Relaxed point defects in CdZnTe2 (I-42d)

Each is one defect in a periodic cell, named by the atoms that it adds and removes. Nearby atoms may have rearranged, and its site needn't be the most stable one. Unless it was free, the lattice is the bulk crystal's, which may come from another functional.

Sb in place of one Te atom (Cd12SbTe23Zn12, charge +3), relaxed in r2SCAN+rVV10:
48
Lattice="3.1607 -9.4821 -6.2378 3.1607 9.4821 -6.2378 9.4821 -3.1607 6.2378" pbc="T T T"
Cd 6.36 -3.136 -9.406
Cd 6.367 3.193 -9.181
Te 4.66 -4.825 -7.975
Te 7.875 -1.362 -7.839
Te 4.762 1.394 -7.783
Zn 6.143 -6.506 -6.735
Cd 9.781 -2.887 -6.531
Zn 6.315 -0.007 -6.173
Cd 9.52 3.197 -6.154
Zn 6.274 6.42 -6.085
Zn 12.717 -0.018 -6.029
Te 14.082 -4.698 -4.687
Te 4.921 -1.681 -4.737
Te 7.763 1.58 -4.692
Te 4.876 4.734 -4.698
Te 11.224 -1.592 -4.573
Sb 5.321 -7.459 -4.47
Te 7.273 -5.257 -4.536
Cd 3.172 -0.038 -3.283
Zn 6.326 3.174 -3.178
Cd 9.468 -6.433 -3.11
Zn 6.2 -3.268 -3.069
Zn 12.647 -3.205 -3.052
Cd 9.423 0.013 -3.071
Zn 12.67 3.184 -3.041
Zn 6.419 -9.358 -2.94
Te 4.792 1.644 -1.734
Te 11.042 -10.776 -1.584
Te 11.018 -4.642 -1.609
Te 7.879 -1.835 -1.64
Te 1.661 -1.684 -1.559
Te 11.059 1.744 -1.569
Te 7.929 4.565 -1.611
Te 8.008 -8.068 -1.351
Te 4.696 -4.525 -1.357
Cd 12.424 6.201 -0.287
Cd 6.316 -0.067 -0.089
Cd 12.604 -6.352 -0.024
Zn 9.464 -3.191 -0.031
Cd 12.629 0 -0.019
Zn 9.505 3.175 0.015
Te 8.005 1.578 1.437
Te 10.884 -1.592 1.485
Te 8.105 -4.714 1.608
Te 4.568 -1.459 1.615
Te 10.993 -7.891 1.666
Zn 9.45 0.032 2.976
Cd 6.335 -3.106 3.118

Sb in place of one Te atom (Cd24SbTe47Zn24, charge -1), relaxed in r2SCAN+rVV10:
96
Lattice="-9.4821 -9.4821 -6.2378 9.4821 -9.4821 -6.2378 6.3214 -6.3214 12.4756" pbc="T T T"
Cd 0.071 -18.9 -12.404
Sb 1.754 -17.385 -10.917
Cd 0.07 -15.866 -9.428
Te 1.6 -20.391 -7.798
Te -4.744 -14.06 -7.795
Te 1.558 -14.06 -7.793
Cd 3.155 -15.807 -6.274
Zn -6.33 -12.624 -6.246
Zn 0.001 -12.639 -6.238
Zn 6.31 -12.647 -6.238
Cd 3.171 -9.483 -6.236
Te 4.906 -20.55 -4.682
Te 1.424 -17.391 -4.69
Te -1.418 -14.226 -4.678
Te 4.882 -14.233 -4.687
Te -4.894 -11.075 -4.668
Te 1.42 -11.053 -4.672
Te 7.739 -11.065 -4.707
Te -1.44 -7.903 -4.678
Te 4.91 -7.897 -4.683
Zn -6.357 -9.426 -3.17
Cd 3.164 -18.966 -3.127
Zn 0.009 -15.807 -3.127
Zn 6.317 -15.796 -3.122
Cd -3.162 -12.641 -3.129
Cd 3.164 -12.643 -3.125
Cd 9.477 -12.604 -3.127
Zn -0.004 -9.473 -3.117
Zn 6.35 -9.478 -3.126
Cd -3.198 -6.323 -3.118
Cd 3.17 -6.317 -3.126
Te 4.738 -23.568 -1.567
Te -1.575 -17.224 -1.56
Te 4.745 -17.23 -1.56
Te 1.583 -14.381 -1.56
Te 7.907 -14.373 -1.574
Te -1.577 -10.905 -1.556
Te 4.746 -10.901 -1.573
Te 1.582 -8.049 -1.558
Te 7.898 -8.039 -1.555
Te -1.593 -4.584 -1.571
Te -4.731 -8.079 -1.549
Zn 3.193 -22.121 -0.002
Cd 6.317 -18.994 -0.001
Zn -3.153 -15.799 0.006
Zn 3.162 -15.81 -0.001
Zn 9.469 -15.808 -0.006
Cd 0 -12.646 0.006
Cd 6.33 -12.637 -0.012
Cd 12.633 -12.639 0.002
Zn -3.154 -9.473 0.009
Zn 3.168 -9.482 -0.007
Zn 9.483 -9.486 -0.027
Cd -0.005 -6.306 -0.004
Cd 6.322 -6.321 -0.006
Te 4.598 -14.223 1.544
Te 4.581 -20.541 1.581
Te 1.726 -17.374 1.564
Te 8.056 -17.396 1.555
Te -1.736 -14.218 1.571
Te 10.896 -14.234 1.557
Te 1.745 -11.056 1.556
Te 8.065 -11.06 1.556
Te -1.729 -7.888 1.562
Te 4.577 -7.896 1.565
Te 1.731 -4.727 1.555
Zn 3.158 -18.961 3.116
Zn 9.477 -18.984 3.124
Cd 6.321 -15.814 3.114
Cd 12.642 -15.804 3.122
Zn -3.165 -12.64 3.142
Zn 3.172 -12.645 3.109
Zn 9.486 -12.641 3.118
Cd -0.001 -9.477 3.119
Cd 6.326 -9.481 3.114
Zn 3.155 -6.305 3.117
Cd -0.002 -15.8 3.154
Te 4.733 -17.535 4.685
Te 11.057 -17.543 4.672
Te 7.901 -14.071 4.674
Te 1.588 -14.037 4.667
Te -1.562 -11.21 4.669
Te 4.741 -11.214 4.675
Te 11.068 -11.22 4.681
Te 1.585 -7.738 4.676
Te 4.745 -4.896 4.685
Cd 3.123 -15.799 6.232
Zn 6.312 -12.653 6.234
Cd 3.154 -9.482 6.248
Cd 9.487 -9.485 6.24
Zn -0.056 -12.694 6.282
Te 1.423 -11.05 7.779
Te 7.737 -11.07 7.788
Te 4.902 -7.899 7.793
Zn 6.321 -9.484 9.356
Te 7.879 -8.062 10.908

Sb in place of one Te atom (Cd24SbTe47Zn24, atomic moments summing to 0.6 μB), relaxed in r2SCAN+rVV10:
96
Lattice="-9.4821 -9.4821 -6.2378 9.4821 -9.4821 -6.2378 6.3214 -6.3214 12.4756" pbc="T T T"
Sb 1.803 -17.366 -10.902
Cd -0.02 -15.857 -9.46
Te 1.599 -20.404 -7.789
Te -4.742 -14.066 -7.807
Te 1.575 -14.105 -7.839
Zn 0.001 -12.662 -6.26
Cd 3.164 -15.817 -6.249
Zn 6.308 -12.665 -6.248
Zn -6.315 -12.641 -6.243
Cd 3.163 -9.478 -6.23
Cd 9.456 -9.456 -6.138
Te 4.909 -20.547 -4.68
Te 1.429 -17.393 -4.681
Te -1.404 -14.238 -4.686
Te 4.891 -14.236 -4.677
Te -4.86 -11.099 -4.682
Te 1.425 -11.074 -4.691
Te 7.717 -11.086 -4.664
Te -1.426 -7.902 -4.683
Te 4.905 -7.898 -4.684
Zn -6.339 -9.509 -3.182
Cd 3.168 -18.968 -3.124
Zn 0.017 -15.803 -3.122
Zn 6.322 -15.808 -3.111
Cd -3.135 -12.658 -3.117
Cd 3.16 -12.64 -3.116
Cd 9.491 -12.634 -3.113
Zn 0.006 -9.479 -3.128
Zn 6.323 -9.473 -3.112
Cd -3.172 -6.328 -3.126
Cd 3.166 -6.324 -3.125
Te -1.567 -17.226 -1.565
Te 4.748 -17.235 -1.557
Te 1.587 -14.379 -1.557
Te 7.907 -14.379 -1.56
Te -1.565 -10.904 -1.562
Te 4.741 -10.907 -1.56
Te -4.75 -8.082 -1.578
Te 1.586 -8.06 -1.566
Te 7.902 -8.058 -1.556
Te -1.577 -4.585 -1.569
Te 4.766 -23.541 -1.547
Zn 3.177 -22.118 0
Cd 0.007 -18.968 -0.006
Cd 6.33 -18.987 -0.007
Zn -3.14 -15.8 -0.004
Zn 3.168 -15.807 -0.002
Zn 9.483 -15.81 -0.004
Cd 0.007 -12.643 0.002
Cd 6.326 -12.641 -0.004
Zn -3.145 -9.483 -0.002
Zn 3.167 -9.482 -0.003
Zn 9.49 -9.491 -0.01
Cd 0.006 -6.32 -0.007
Cd 6.32 -6.32 -0.004
Te 4.563 -20.523 1.559
Te 1.729 -17.374 1.558
Te 8.056 -17.385 1.552
Te -1.726 -14.221 1.558
Te 4.593 -14.224 1.553
Te 10.908 -14.232 1.569
Te 1.744 -11.057 1.555
Te 8.063 -11.063 1.555
Te -1.736 -7.891 1.553
Te 4.588 -7.902 1.557
Te 1.736 -4.736 1.552
Zn 9.482 -18.964 3.114
Zn 3.154 -18.947 3.119
Cd 0.014 -15.791 3.128
Cd 6.326 -15.803 3.115
Cd 12.654 -15.807 3.128
Zn -3.139 -12.637 3.126
Zn 3.18 -12.631 3.107
Zn 9.482 -12.644 3.12
Cd 0.006 -9.479 3.112
Cd 6.33 -9.477 3.114
Zn 3.172 -6.307 3.108
Te 4.746 -17.536 4.674
Te 11.059 -17.54 4.683
Te 7.903 -14.066 4.684
Te 1.596 -14.042 4.669
Te -1.553 -11.214 4.674
Te 4.755 -11.213 4.675
Te 11.067 -11.224 4.671
Te 1.587 -7.733 4.663
Te 4.752 -4.901 4.681
Cd 3.147 -15.796 6.226
Zn 6.324 -12.64 6.244
Cd 3.174 -9.466 6.222
Cd 3.167 -3.173 6.248
Zn 0.001 -12.655 6.284
Te 1.452 -11.027 7.788
Te 7.749 -11.048 7.808
Te 4.912 -7.888 7.795
Zn 6.326 -9.46 9.368
Te 7.898 -8.01 10.957
